Relaxed structures from a DFT study of these cases:
- the reaction Zn(HCOO)* + F* + HCOOH(g) → Zn(HCOO)2* + HF(g) at a top Zn atom (originally bonded to 4 F and 1 O) on fluorinated wurtzite ZnO(10-10), with 11.9 F per nm²
- the reaction Zn(HCOO)2* → Zn vacancy + Zn(HCOO)2(g) at a top Zn atom (originally bonded to 4 F and 1 O) on fluorinated wurtzite ZnO(10-10), with 11.9 F per nm²
- the reaction Zn* + 2 F* → Zn vacancy + ZnF2(g) at a top Zn atom (originally bonded to 4 F and 1 O) on fluorinated wurtzite ZnO(10-10), with 11.9 F per nm²
- the reaction Zn* + 2 F* + 2 HCOOH(g) → Zn vacancy + Zn(HCOO)2(g) + 2 HF(g) at a top Zn atom (originally bonded to 4 F and 1 O) on fluorinated wurtzite ZnO(10-10), with 11.9 F per nm²
- a top Zn atom (originally bonded to 4 F and 1 O) carrying 1 HCOO (the surface has 1 F fewer) on fluorinated wurtzite ZnO(10-10), with 11.9 F per nm²
- a top Zn atom (originally bonded to 4 F and 1 O) carrying 2 HCOO (the surface has 2 F fewer) on fluorinated wurtzite ZnO(10-10), with 11.9 F per nm²

They can include metastable forms and reference structures, such as a clean host or a free molecule. Learned potentials proposed many of the starting structures, and made any amorphous part.

A slab (C2F30H2O52Zn64), relaxed in r2SCAN+rVV10 with the first 72 atoms held:
150
Lattice="12.232 0 0 -5.4269 10.9622 0 0 0 32.5" pbc="T T F"
F 7.604 2.604 6
F 3.189 5.344 6
F -1.225 8.085 6
F 6.592 10.825 6
F 5.708 0.108 6.566
F 1.293 2.848 6.566
F 9.11 5.589 6.566
F 4.696 8.329 6.566
Zn 0.763 1.065 7.164
Zn 8.58 3.806 7.164
Zn 4.166 6.546 7.164
Zn -0.249 9.287 7.164
Zn 6.806 1.475 7.353
Zn 2.391 4.216 7.353
Zn -2.023 6.957 7.353
Zn 5.794 9.697 7.353
O 2.419 0.333 7.753
O 10.237 3.073 7.753
O 5.822 5.814 7.753
O 1.407 8.554 7.753
F 8.484 0.379 7.923
F 4.069 3.119 7.923
F -0.345 5.86 7.923
F 7.472 8.6 7.923
O 11.643 0.29 8.563
Zn 10.093 1.431 8.645
O 7.228 3.031 8.563
Zn 5.678 4.171 8.645
O 2.813 5.771 8.563
Zn 1.264 6.912 8.645
O -1.601 8.512 8.563
Zn -3.151 9.652 8.645
Zn 3.641 1.34 8.679
Zn -0.774 4.081 8.679
Zn 7.043 6.822 8.679
Zn 2.629 9.562 8.679
F 5.519 0.695 8.988
F 1.105 3.436 8.988
F 8.922 6.176 8.988
F 4.507 8.917 8.988
Zn 12.2 0.006 10.413
Zn 7.785 2.747 10.413
Zn 3.371 5.487 10.413
Zn -1.044 8.228 10.413
O 9.46 1.704 10.505
O 5.045 4.444 10.505
O 0.63 7.185 10.505
O -3.784 9.925 10.505
O 3.331 1.725 10.573
O -1.083 4.466 10.573
O 6.734 7.206 10.573
O 2.319 9.947 10.573
Zn 6.114 0.017 10.766
Zn 1.699 2.757 10.766
Zn -2.716 5.498 10.766
Zn 5.102 8.238 10.766
Zn 9.171 0.023 11.44
Zn 10.832 2.724 11.447
Zn 4.756 2.763 11.44
Zn 0.342 5.504 11.44
Zn 6.417 5.465 11.447
Zn -4.073 8.244 11.44
Zn 2.002 8.205 11.447
Zn -2.412 10.946 11.447
O 0.27 1.677 11.48
O 6.446 1.766 11.519
O 8.087 4.417 11.48
O 2.031 4.507 11.519
O -2.384 7.247 11.519
O 3.673 7.158 11.48
O -0.742 9.898 11.48
O 5.433 9.988 11.519
O 2.481 0.292 13.337
O 8.653 0.394 13.3
Zn 0.792 1.307 13.335
O 10.293 3.025 13.34
O 4.248 3.137 13.309
O -0.164 5.865 13.336
Zn 4.227 6.793 13.33
O 1.455 8.51 13.337
O 7.664 8.583 13.324
Zn -0.206 9.576 13.342
Zn 6.978 1.414 13.376
Zn 8.619 4.078 13.359
Zn 2.568 4.156 13.376
O 5.92 5.782 13.351
Zn -1.847 6.896 13.382
Zn 5.994 9.617 13.374
Zn -0.505 4.103 14.043
Zn 2.905 9.592 14.001
Zn 3.903 1.386 14.054
Zn 7.385 6.822 14.1
O 5.545 0.357 14.223
O 1.137 3.062 14.175
O 4.534 8.557 14.169
O 11.651 0.34 14.32
O 7.261 3.074 14.329
O 2.838 5.841 14.309
O 9.022 5.78 14.274
O -1.556 8.58 14.304
Zn 9.973 1.372 14.424
Zn 5.592 4.11 14.414
Zn 1.163 6.867 14.438
Zn -3.247 9.594 14.431
F 3.288 2.032 15.837
F 6.672 7.521 15.827
F 2.28 10.208 15.782
F -0.995 4.543 15.938
Zn 1.396 2.688 16.067
Zn 4.791 8.16 16.054
Zn 0.429 10.944 16.122
Zn 0.019 0.105 16.183
Zn 7.893 2.827 16.191
O 4.991 4.407 16.248
Zn 9.375 5.472 16.23
Zn 3.456 5.555 16.163
Zn -0.974 8.333 16.175
O 9.388 1.619 16.282
O 0.581 7.175 16.324
O -3.843 9.965 16.254
F -2.747 7.429 16.546
F 1.824 4.494 16.719
F 5.251 9.922 16.805
F 6.263 1.765 16.883
O 7.982 4.507 16.992
O 3.566 7.212 17.043
O 0.184 1.753 17.083
O -0.815 9.97 17.061
Zn 8.973 0.021 17.402
Zn 0.158 5.593 17.393
Zn 7.928 8.387 17.433
Zn 4.589 2.855 17.463
Zn 6.339 5.223 17.602
Zn -2.481 10.697 17.633
Zn 10.731 2.275 17.734
Zn 1.937 7.981 17.66
O -1.724 5.691 18.168
F 2.304 9.805 18.218
F 3.497 1.501 18.275
F 6.9 6.981 18.266
F 9.994 0.815 18.804
F 5.381 4.021 18.803
F -3.424 9.448 18.795
O 10.222 3.625 19.008
C -2.136 4.859 19.042
O 0.855 5.222 19.176
O 1.441 7.373 19.449
H 9.573 5.282 19.91
C 1.254 6.203 19.859
H 1.446 6.011 20.923

A slab (C2F30H2O52Zn64), relaxed in r2SCAN+rVV10 with the first 72 atoms held:
150
Lattice="12.232 0 0 -5.4269 10.9622 0 0 0 32.5" pbc="T T F"
F 7.604 2.604 6
F 3.189 5.344 6
F -1.225 8.085 6
F 6.592 10.825 6
F 5.708 0.108 6.566
F 1.293 2.848 6.566
F 9.11 5.589 6.566
F 4.696 8.329 6.566
Zn 0.763 1.065 7.164
Zn 8.58 3.806 7.164
Zn 4.166 6.546 7.164
Zn -0.249 9.287 7.164
Zn 6.806 1.475 7.353
Zn 2.391 4.216 7.353
Zn -2.023 6.957 7.353
Zn 5.794 9.697 7.353
O 2.419 0.333 7.753
O 10.237 3.073 7.753
O 5.822 5.814 7.753
O 1.407 8.554 7.753
F 8.484 0.379 7.923
F 4.069 3.119 7.923
F -0.345 5.86 7.923
F 7.472 8.6 7.923
O 11.643 0.29 8.563
Zn 10.093 1.431 8.645
O 7.228 3.031 8.563
Zn 5.678 4.171 8.645
O 2.813 5.771 8.563
Zn 1.264 6.912 8.645
O -1.601 8.512 8.563
Zn -3.151 9.652 8.645
Zn 3.641 1.34 8.679
Zn -0.774 4.081 8.679
Zn 7.043 6.822 8.679
Zn 2.629 9.562 8.679
F 5.519 0.695 8.988
F 1.105 3.436 8.988
F 8.922 6.176 8.988
F 4.507 8.917 8.988
Zn 12.2 0.006 10.413
Zn 7.785 2.747 10.413
Zn 3.371 5.487 10.413
Zn -1.044 8.228 10.413
O 9.46 1.704 10.505
O 5.045 4.444 10.505
O 0.63 7.185 10.505
O -3.784 9.925 10.505
O 3.331 1.725 10.573
O -1.083 4.466 10.573
O 6.734 7.206 10.573
O 2.319 9.947 10.573
Zn 6.114 0.017 10.766
Zn 1.699 2.757 10.766
Zn -2.716 5.498 10.766
Zn 5.102 8.238 10.766
Zn 9.171 0.023 11.44
Zn 10.832 2.724 11.447
Zn 4.756 2.763 11.44
Zn 0.342 5.504 11.44
Zn 6.417 5.465 11.447
Zn -4.073 8.244 11.44
Zn 2.002 8.205 11.447
Zn -2.412 10.946 11.447
O 0.27 1.677 11.48
O 6.446 1.766 11.519
O 8.087 4.417 11.48
O 2.031 4.507 11.519
O -2.384 7.247 11.519
O 3.673 7.158 11.48
O -0.742 9.898 11.48
O 5.433 9.988 11.519
O 2.485 0.287 13.342
O 8.655 0.398 13.297
Zn 0.8 1.316 13.338
O 4.242 3.137 13.308
Zn 8.613 4.056 13.339
O 5.89 5.774 13.342
O -0.147 5.871 13.335
Zn 4.199 6.795 13.34
O 1.467 8.499 13.345
O 7.667 8.601 13.314
Zn -0.198 9.559 13.346
Zn 6.977 1.417 13.382
O 10.307 3.042 13.35
Zn 2.556 4.158 13.387
Zn -1.828 6.893 13.372
Zn 5.99 9.615 13.365
Zn 3.912 1.38 14.049
Zn 2.911 9.592 14.003
Zn -0.501 4.127 14.09
Zn 7.33 6.85 14.056
O 5.55 0.348 14.217
O 1.125 3.064 14.199
O 8.966 5.805 14.185
O 4.543 8.557 14.185
O 11.661 0.331 14.308
O 7.26 3.082 14.348
O 2.843 5.829 14.339
O -1.531 8.553 14.33
Zn 9.993 1.367 14.402
Zn 5.573 4.113 14.421
Zn -3.214 9.572 14.422
Zn 1.166 6.862 14.483
F 3.331 2.056 15.829
F 6.681 7.492 15.831
F 2.288 10.234 15.769
F -1.058 4.792 15.907
Zn 0.062 0.016 16.14
Zn 1.423 2.663 16.091
Zn 9.276 5.456 16.079
Zn 4.808 8.168 16.075
Zn 0.427 10.925 16.12
Zn 7.912 2.815 16.195
Zn 3.459 5.557 16.206
Zn -0.947 8.284 16.216
O -3.809 9.878 16.248
O 9.432 1.627 16.259
O 5.024 4.422 16.273
O 0.633 7.176 16.374
F -2.689 7.326 16.621
F 1.821 4.475 16.712
F 5.239 9.943 16.845
F 6.289 1.752 16.869
O -0.825 9.957 17.048
O 0.267 1.63 17.072
O 8.091 4.461 17.085
O 3.584 7.224 17.066
Zn 8.969 0.07 17.399
Zn 4.614 2.844 17.467
Zn 7.985 8.334 17.462
Zn 6.398 5.183 17.616
Zn 0.237 5.61 17.552
Zn -2.48 10.684 17.644
Zn 10.804 2.198 17.687
Zn 1.962 8.018 17.693
F 2.304 9.875 18.204
F 3.502 1.496 18.261
F 6.931 6.943 18.271
O -1.074 3.932 18.44
O -1.515 6.06 18.639
F 5.476 3.95 18.809
F -3.448 9.47 18.811
F 9.831 1.015 18.85
C -1.798 4.877 18.903
O 1.288 5.401 19.213
H 9.577 4.636 19.54
O 1.527 7.602 19.545
C 1.508 6.408 19.932
H 1.702 6.228 20.998

A slab (C2F30H2O52Zn64), relaxed in r2SCAN+rVV10 with the first 72 atoms held:
150
Lattice="12.232 0 0 -5.4269 10.9622 0 0 0 32.5" pbc="T T F"
F 7.604 2.604 6
F 3.189 5.344 6
F -1.225 8.085 6
F 6.592 10.825 6
F 5.708 0.108 6.566
F 1.293 2.848 6.566
F 9.11 5.589 6.566
F 4.696 8.329 6.566
Zn 0.763 1.065 7.164
Zn 8.58 3.806 7.164
Zn 4.166 6.546 7.164
Zn -0.249 9.287 7.164
Zn 6.806 1.475 7.353
Zn 2.391 4.216 7.353
Zn -2.023 6.957 7.353
Zn 5.794 9.697 7.353
O 2.419 0.333 7.753
O 10.237 3.073 7.753
O 5.822 5.814 7.753
O 1.407 8.554 7.753
F 8.484 0.379 7.923
F 4.069 3.119 7.923
F -0.345 5.86 7.923
F 7.472 8.6 7.923
O 11.643 0.29 8.563
Zn 10.093 1.431 8.645
O 7.228 3.031 8.563
Zn 5.678 4.171 8.645
O 2.813 5.771 8.563
Zn 1.264 6.912 8.645
O -1.601 8.512 8.563
Zn -3.151 9.652 8.645
Zn 3.641 1.34 8.679
Zn -0.774 4.081 8.679
Zn 7.043 6.822 8.679
Zn 2.629 9.562 8.679
F 5.519 0.695 8.988
F 1.105 3.436 8.988
F 8.922 6.176 8.988
F 4.507 8.917 8.988
Zn 12.2 0.006 10.413
Zn 7.785 2.747 10.413
Zn 3.371 5.487 10.413
Zn -1.044 8.228 10.413
O 9.46 1.704 10.505
O 5.045 4.444 10.505
O 0.63 7.185 10.505
O -3.784 9.925 10.505
O 3.331 1.725 10.573
O -1.083 4.466 10.573
O 6.734 7.206 10.573
O 2.319 9.947 10.573
Zn 6.114 0.017 10.766
Zn 1.699 2.757 10.766
Zn -2.716 5.498 10.766
Zn 5.102 8.238 10.766
Zn 9.171 0.023 11.44
Zn 10.832 2.724 11.447
Zn 4.756 2.763 11.44
Zn 0.342 5.504 11.44
Zn 6.417 5.465 11.447
Zn -4.073 8.244 11.44
Zn 2.002 8.205 11.447
Zn -2.412 10.946 11.447
O 0.27 1.677 11.48
O 6.446 1.766 11.519
O 8.087 4.417 11.48
O 2.031 4.507 11.519
O -2.384 7.247 11.519
O 3.673 7.158 11.48
O -0.742 9.898 11.48
O 5.433 9.988 11.519
O 2.485 0.287 13.342
O 8.655 0.398 13.298
Zn 0.8 1.315 13.338
O 10.307 3.042 13.35
O 4.242 3.137 13.308
Zn 8.612 4.056 13.338
O 5.889 5.775 13.342
O -0.147 5.87 13.335
Zn 4.199 6.796 13.34
O 1.467 8.499 13.345
O 7.667 8.602 13.314
Zn -0.199 9.559 13.346
Zn 6.977 1.416 13.382
Zn 2.556 4.158 13.386
Zn -1.828 6.893 13.372
Zn 5.99 9.616 13.365
Zn 3.912 1.381 14.049
Zn 2.911 9.592 14.004
Zn -0.501 4.127 14.09
Zn 7.329 6.851 14.057
O 5.549 0.348 14.217
O 1.126 3.063 14.198
O 8.965 5.805 14.185
O 4.542 8.558 14.185
O 11.662 0.33 14.31
O 7.259 3.082 14.347
O 2.844 5.829 14.339
O -1.531 8.552 14.331
Zn 9.994 1.367 14.402
Zn 5.573 4.113 14.421
Zn -3.214 9.572 14.422
Zn 1.166 6.861 14.482
F 3.332 2.056 15.83
F 6.682 7.498 15.83
F 2.29 10.233 15.77
F -1.06 4.792 15.905
Zn 0.064 0.017 16.142
Zn 1.424 2.663 16.089
Zn 9.274 5.454 16.078
Zn 4.809 8.171 16.075
Zn 0.428 10.924 16.12
Zn 7.911 2.815 16.194
Zn 3.46 5.558 16.207
Zn -0.947 8.281 16.216
O -3.807 9.879 16.25
O 9.431 1.628 16.258
O 5.024 4.422 16.274
O 0.634 7.175 16.373
F -2.69 7.324 16.621
F 1.821 4.475 16.709
F 5.24 9.945 16.847
F 6.288 1.751 16.868
O -0.82 9.953 17.05
O 0.264 1.634 17.072
O 8.091 4.46 17.086
O 3.584 7.226 17.065
Zn 8.97 0.071 17.4
Zn 4.614 2.843 17.467
Zn 7.985 8.333 17.461
Zn 6.399 5.181 17.618
Zn 0.241 5.61 17.553
Zn -2.475 10.679 17.646
Zn 10.802 2.203 17.685
Zn 1.961 8.02 17.692
F 2.306 9.875 18.207
F 3.508 1.491 18.262
F 6.93 6.942 18.269
O -1.074 3.938 18.437
O -1.507 6.066 18.644
F 9.829 1.022 18.849
F 5.475 3.948 18.81
F -3.443 9.464 18.811
C -1.793 4.884 18.906
O 1.296 5.396 19.212
H 9.581 4.643 19.542
O 1.527 7.6 19.544
C 1.514 6.405 19.929
H 1.713 6.226 20.994

A slab (C2F30H2O52Zn64), relaxed in r2SCAN+rVV10 with the first 72 atoms held:
150
Lattice="12.232 0 0 -5.4269 10.9622 0 0 0 32.5" pbc="T T F"
F 7.604 2.604 6
F 3.189 5.344 6
F -1.225 8.085 6
F 6.592 10.825 6
F 5.708 0.108 6.566
F 1.293 2.848 6.566
F 9.11 5.589 6.566
F 4.696 8.329 6.566
Zn 0.763 1.065 7.164
Zn 8.58 3.806 7.164
Zn 4.166 6.546 7.164
Zn -0.249 9.287 7.164
Zn 6.806 1.475 7.353
Zn 2.391 4.216 7.353
Zn -2.023 6.957 7.353
Zn 5.794 9.697 7.353
O 2.419 0.333 7.753
O 10.237 3.073 7.753
O 5.822 5.814 7.753
O 1.407 8.554 7.753
F 8.484 0.379 7.923
F 4.069 3.119 7.923
F -0.345 5.86 7.923
F 7.472 8.6 7.923
O 11.643 0.29 8.563
Zn 10.093 1.431 8.645
O 7.228 3.031 8.563
Zn 5.678 4.171 8.645
O 2.813 5.771 8.563
Zn 1.264 6.912 8.645
O -1.601 8.512 8.563
Zn -3.151 9.652 8.645
Zn 3.641 1.34 8.679
Zn -0.774 4.081 8.679
Zn 7.043 6.822 8.679
Zn 2.629 9.562 8.679
F 5.519 0.695 8.988
F 1.105 3.436 8.988
F 8.922 6.176 8.988
F 4.507 8.917 8.988
Zn 12.2 0.006 10.413
Zn 7.785 2.747 10.413
Zn 3.371 5.487 10.413
Zn -1.044 8.228 10.413
O 9.46 1.704 10.505
O 5.045 4.444 10.505
O 0.63 7.185 10.505
O -3.784 9.925 10.505
O 3.331 1.725 10.573
O -1.083 4.466 10.573
O 6.734 7.206 10.573
O 2.319 9.947 10.573
Zn 6.114 0.017 10.766
Zn 1.699 2.757 10.766
Zn -2.716 5.498 10.766
Zn 5.102 8.238 10.766
Zn 9.171 0.023 11.44
Zn 10.832 2.724 11.447
Zn 4.756 2.763 11.44
Zn 0.342 5.504 11.44
Zn 6.417 5.465 11.447
Zn -4.073 8.244 11.44
Zn 2.002 8.205 11.447
Zn -2.412 10.946 11.447
O 0.27 1.677 11.48
O 6.446 1.766 11.519
O 8.087 4.417 11.48
O 2.031 4.507 11.519
O -2.384 7.247 11.519
O 3.673 7.158 11.48
O -0.742 9.898 11.48
O 5.433 9.988 11.519
O 2.485 0.287 13.343
O 8.656 0.398 13.298
Zn 0.8 1.315 13.338
O 10.307 3.043 13.349
O 4.242 3.137 13.308
Zn 8.612 4.056 13.338
O 5.888 5.775 13.342
O -0.147 5.871 13.334
Zn 4.198 6.796 13.34
O 1.467 8.499 13.345
O 7.667 8.602 13.314
Zn -0.199 9.558 13.346
Zn 6.978 1.416 13.382
Zn 2.557 4.158 13.386
Zn -1.828 6.893 13.372
Zn 5.989 9.616 13.365
Zn 3.912 1.38 14.048
Zn 2.91 9.592 14.005
Zn -0.501 4.127 14.089
Zn 7.327 6.852 14.056
O 5.55 0.348 14.217
O 1.126 3.063 14.198
O 8.964 5.806 14.184
O 4.542 8.558 14.186
O 11.662 0.331 14.311
O 7.259 3.083 14.347
O 2.843 5.828 14.339
O -1.531 8.552 14.332
Zn 9.994 1.368 14.401
Zn 5.573 4.113 14.421
Zn -3.214 9.572 14.423
Zn 1.166 6.861 14.483
F 3.332 2.054 15.83
F 6.682 7.497 15.83
F 2.29 10.236 15.77
F -1.062 4.795 15.902
Zn 0.064 0.017 16.143
Zn 1.425 2.662 16.089
Zn 9.273 5.454 16.077
Zn 4.809 8.172 16.076
Zn 0.427 10.925 16.12
Zn 7.911 2.816 16.194
Zn 3.46 5.558 16.207
Zn -0.946 8.279 16.217
O 9.431 1.63 16.258
O 5.024 4.422 16.274
O -3.807 9.879 16.25
O 0.635 7.173 16.375
F -2.689 7.323 16.624
F 1.823 4.474 16.711
F 5.241 9.946 16.848
F 6.289 1.751 16.869
O -0.819 9.952 17.05
O 0.265 1.635 17.071
O 8.091 4.46 17.087
O 3.585 7.226 17.065
Zn 8.971 0.073 17.401
Zn 4.615 2.843 17.467
Zn 7.986 8.333 17.463
Zn 6.399 5.182 17.618
Zn 0.241 5.608 17.554
Zn -2.474 10.679 17.646
Zn 10.803 2.207 17.683
Zn 1.962 8.019 17.693
F 2.309 9.875 18.207
F 3.509 1.492 18.262
F 6.93 6.943 18.27
O -1.07 3.944 18.431
O -1.507 6.07 18.652
F 9.829 1.027 18.849
F 5.476 3.949 18.81
F -3.443 9.465 18.812
C -1.792 4.886 18.906
O 1.296 5.398 19.214
H 9.585 4.638 19.543
O 1.529 7.602 19.546
C 1.515 6.407 19.931
H 1.71 6.228 20.997

A slab (C2F30H2O52Zn64), relaxed in r2SCAN+rVV10 with the first 72 atoms held:
150
Lattice="12.232 0 0 -5.4269 10.9622 0 0 0 32.5" pbc="T T F"
F 7.604 2.604 6
F 3.189 5.344 6
F -1.225 8.085 6
F 6.592 10.825 6
F 5.708 0.108 6.566
F 1.293 2.848 6.566
F 9.11 5.589 6.566
F 4.696 8.329 6.566
Zn 0.763 1.065 7.164
Zn 8.58 3.806 7.164
Zn 4.166 6.546 7.164
Zn -0.249 9.287 7.164
Zn 6.806 1.475 7.353
Zn 2.391 4.216 7.353
Zn -2.023 6.957 7.353
Zn 5.794 9.697 7.353
O 2.419 0.333 7.753
O 10.237 3.073 7.753
O 5.822 5.814 7.753
O 1.407 8.554 7.753
F 8.484 0.379 7.923
F 4.069 3.119 7.923
F -0.345 5.86 7.923
F 7.472 8.6 7.923
O 11.643 0.29 8.563
Zn 10.093 1.431 8.645
O 7.228 3.031 8.563
Zn 5.678 4.171 8.645
O 2.813 5.771 8.563
Zn 1.264 6.912 8.645
O -1.601 8.512 8.563
Zn -3.151 9.652 8.645
Zn 3.641 1.34 8.679
Zn -0.774 4.081 8.679
Zn 7.043 6.822 8.679
Zn 2.629 9.562 8.679
F 5.519 0.695 8.988
F 1.105 3.436 8.988
F 8.922 6.176 8.988
F 4.507 8.917 8.988
Zn 12.2 0.006 10.413
Zn 7.785 2.747 10.413
Zn 3.371 5.487 10.413
Zn -1.044 8.228 10.413
O 9.46 1.704 10.505
O 5.045 4.444 10.505
O 0.63 7.185 10.505
O -3.784 9.925 10.505
O 3.331 1.725 10.573
O -1.083 4.466 10.573
O 6.734 7.206 10.573
O 2.319 9.947 10.573
Zn 6.114 0.017 10.766
Zn 1.699 2.757 10.766
Zn -2.716 5.498 10.766
Zn 5.102 8.238 10.766
Zn 9.171 0.023 11.44
Zn 10.832 2.724 11.447
Zn 4.756 2.763 11.44
Zn 0.342 5.504 11.44
Zn 6.417 5.465 11.447
Zn -4.073 8.244 11.44
Zn 2.002 8.205 11.447
Zn -2.412 10.946 11.447
O 0.27 1.677 11.48
O 6.446 1.766 11.519
O 8.087 4.417 11.48
O 2.031 4.507 11.519
O -2.384 7.247 11.519
O 3.673 7.158 11.48
O -0.742 9.898 11.48
O 5.433 9.988 11.519
O 2.505 0.307 13.333
O 8.627 0.283 13.31
Zn 0.866 1.405 13.339
O 10.296 3.042 13.314
O 4.216 3.132 13.299
Zn 8.611 4.047 13.34
O -0.21 5.813 13.347
O 5.887 5.806 13.322
O 1.511 8.558 13.335
O 7.643 8.59 13.331
Zn 7.001 1.371 13.364
Zn 2.562 4.164 13.39
Zn -1.867 6.892 13.375
Zn 4.216 6.852 13.355
Zn -0.199 9.55 13.351
Zn 5.958 9.64 13.381
Zn 3.955 1.37 14.057
Zn 7.338 6.836 14.07
O 5.568 0.322 14.221
O 11.743 0.384 14.237
O 7.192 3.092 14.242
Zn -0.56 4.088 14.18
O 8.982 5.785 14.239
Zn 1.216 6.838 14.185
Zn 10.013 1.307 14.274
O 1.136 3.141 14.276
O 4.569 8.543 14.27
O -1.576 8.554 14.328
Zn 5.546 4.142 14.369
O 2.865 5.835 14.379
Zn -3.259 9.618 14.404
Zn 2.874 9.614 14.357
F 3.293 1.946 15.82
O 9.234 1.654 15.996
F 6.838 7.225 15.97
F 0.62 7.331 16.017
Zn 0.127 0.145 16.127
Zn 7.703 2.788 16.106
F -1.302 4.281 16.072
Zn 9.21 5.399 16.13
Zn 0.486 10.889 16.123
Zn 1.472 2.813 16.19
O 5.095 4.458 16.226
Zn 3.538 5.615 16.226
Zn -1.109 8.341 16.221
Zn 5.054 8.297 16.157
O 2.221 9.983 16.183
O -3.822 9.896 16.261
F 5.106 10.295 16.327
F 6.1 1.792 16.845
F -2.606 7.197 16.85
O 0.142 1.82 17.002
F 2.454 4.196 17.11
O 8.102 4.317 17.122
O 3.699 7.293 17.106
O -0.803 9.947 17.087
Zn 10.603 2.41 17.165
Zn 8.935 0.115 17.302
Zn 2.05 8.416 17.315
Zn 4.387 2.922 17.428
Zn 7.914 8.335 17.509
Zn 6.423 5.034 17.635
Zn -2.464 10.667 17.661
F 5.999 8.694 17.939
F 3.356 1.495 18.279
F 9.642 1.453 18.555
F 3.405 9.565 18.615
O 7.258 6.548 18.687
F 5.26 3.999 18.803
O 1.001 7.703 18.754
F -3.328 9.35 18.828
Zn 4.29 7.757 18.97
C 1.54 7.23 19.796
C 6.859 6.9 19.855
O 2.759 7.146 20.059
O 5.688 7.137 20.185
H 0.844 6.846 20.555
H 7.64 7.007 20.621

A slab (C2F30H2O52Zn64), relaxed in r2SCAN+rVV10 with the first 72 atoms held:
150
Lattice="12.232 0 0 -5.4269 10.9622 0 0 0 32.5" pbc="T T F"
F 7.604 2.604 6
F 3.189 5.344 6
F -1.225 8.085 6
F 6.592 10.825 6
F 5.708 0.108 6.566
F 1.293 2.848 6.566
F 9.11 5.589 6.566
F 4.696 8.329 6.566
Zn 0.763 1.065 7.164
Zn 8.58 3.806 7.164
Zn 4.166 6.546 7.164
Zn -0.249 9.287 7.164
Zn 6.806 1.475 7.353
Zn 2.391 4.216 7.353
Zn -2.023 6.957 7.353
Zn 5.794 9.697 7.353
O 2.419 0.333 7.753
O 10.237 3.073 7.753
O 5.822 5.814 7.753
O 1.407 8.554 7.753
F 8.484 0.379 7.923
F 4.069 3.119 7.923
F -0.345 5.86 7.923
F 7.472 8.6 7.923
O 11.643 0.29 8.563
Zn 10.093 1.431 8.645
O 7.228 3.031 8.563
Zn 5.678 4.171 8.645
O 2.813 5.771 8.563
Zn 1.264 6.912 8.645
O -1.601 8.512 8.563
Zn -3.151 9.652 8.645
Zn 3.641 1.34 8.679
Zn -0.774 4.081 8.679
Zn 7.043 6.822 8.679
Zn 2.629 9.562 8.679
F 5.519 0.695 8.988
F 1.105 3.436 8.988
F 8.922 6.176 8.988
F 4.507 8.917 8.988
Zn 12.2 0.006 10.413
Zn 7.785 2.747 10.413
Zn 3.371 5.487 10.413
Zn -1.044 8.228 10.413
O 9.46 1.704 10.505
O 5.045 4.444 10.505
O 0.63 7.185 10.505
O -3.784 9.925 10.505
O 3.331 1.725 10.573
O -1.083 4.466 10.573
O 6.734 7.206 10.573
O 2.319 9.947 10.573
Zn 6.114 0.017 10.766
Zn 1.699 2.757 10.766
Zn -2.716 5.498 10.766
Zn 5.102 8.238 10.766
Zn 9.171 0.023 11.44
Zn 10.832 2.724 11.447
Zn 4.756 2.763 11.44
Zn 0.342 5.504 11.44
Zn 6.417 5.465 11.447
Zn -4.073 8.244 11.44
Zn 2.002 8.205 11.447
Zn -2.412 10.946 11.447
O 0.27 1.677 11.48
O 6.446 1.766 11.519
O 8.087 4.417 11.48
O 2.031 4.507 11.519
O -2.384 7.247 11.519
O 3.673 7.158 11.48
O -0.742 9.898 11.48
O 5.433 9.988 11.519
O 2.499 0.314 13.331
O 8.627 0.294 13.298
Zn 0.846 1.388 13.349
O 10.296 3.039 13.317
O 4.231 3.145 13.304
Zn 8.618 4.069 13.345
O -0.224 5.806 13.34
O 5.898 5.817 13.329
O 1.495 8.55 13.32
O 7.648 8.598 13.324
Zn -0.21 9.547 13.345
Zn 7.005 1.382 13.351
Zn 2.568 4.162 13.394
Zn 4.222 6.85 13.354
Zn -1.887 6.885 13.388
Zn 5.952 9.619 13.391
Zn 3.946 1.38 14.05
Zn 1.229 6.814 14.146
Zn 7.328 6.86 14.106
O 5.565 0.333 14.189
O 7.201 3.095 14.236
Zn -0.552 4.081 14.184
O 11.747 0.347 14.284
Zn 10.033 1.294 14.256
O 1.143 3.132 14.275
O 8.959 5.79 14.284
O -1.588 8.561 14.311
O 4.535 8.55 14.275
Zn 2.856 9.617 14.313
Zn 5.557 4.152 14.385
O 2.884 5.831 14.401
Zn -3.267 9.627 14.412
F 3.308 1.96 15.82
F 6.742 7.495 15.914
O 9.271 1.561 15.991
F 0.613 7.313 15.954
Zn 7.75 2.716 16.061
F -1.275 4.265 16.068
O 2.24 9.975 16.14
Zn 0.521 10.921 16.073
Zn 0.156 0.132 16.176
Zn 1.476 2.809 16.196
O 5.149 4.502 16.247
Zn 9.223 5.382 16.185
Zn 4.932 8.263 16.187
Zn -1.097 8.358 16.197
Zn 3.569 5.629 16.257
O -3.757 9.92 16.288
F 5.204 10.162 16.541
F 6.11 1.805 16.82
F -2.531 7.179 16.798
O 0.132 1.831 17.004
F 2.487 4.187 17.111
O 8.236 4.16 17.149
O -0.708 9.941 17.069
Zn 10.581 2.415 17.175
O 3.61 7.313 17.187
Zn 8.938 0.071 17.313
Zn 1.889 8.442 17.267
Zn 4.417 2.954 17.425
Zn 8.005 8.346 17.542
Zn 6.57 4.937 17.681
Zn -2.364 10.681 17.652
F 7.456 6.552 18.248
F 3.421 1.511 18.28
O 6.232 8.829 18.442
F 9.673 1.391 18.559
O 0.731 7.648 18.597
F 3.105 9.59 18.655
F 5.313 4.004 18.81
F -3.121 9.335 18.829
Zn 3.821 7.743 19.12
C 1.132 7.055 19.633
C 6.25 8.573 19.678
O 2.318 6.921 20.021
H 0.355 6.607 20.266
O 5.292 8.037 20.29
H 7.143 8.833 20.26
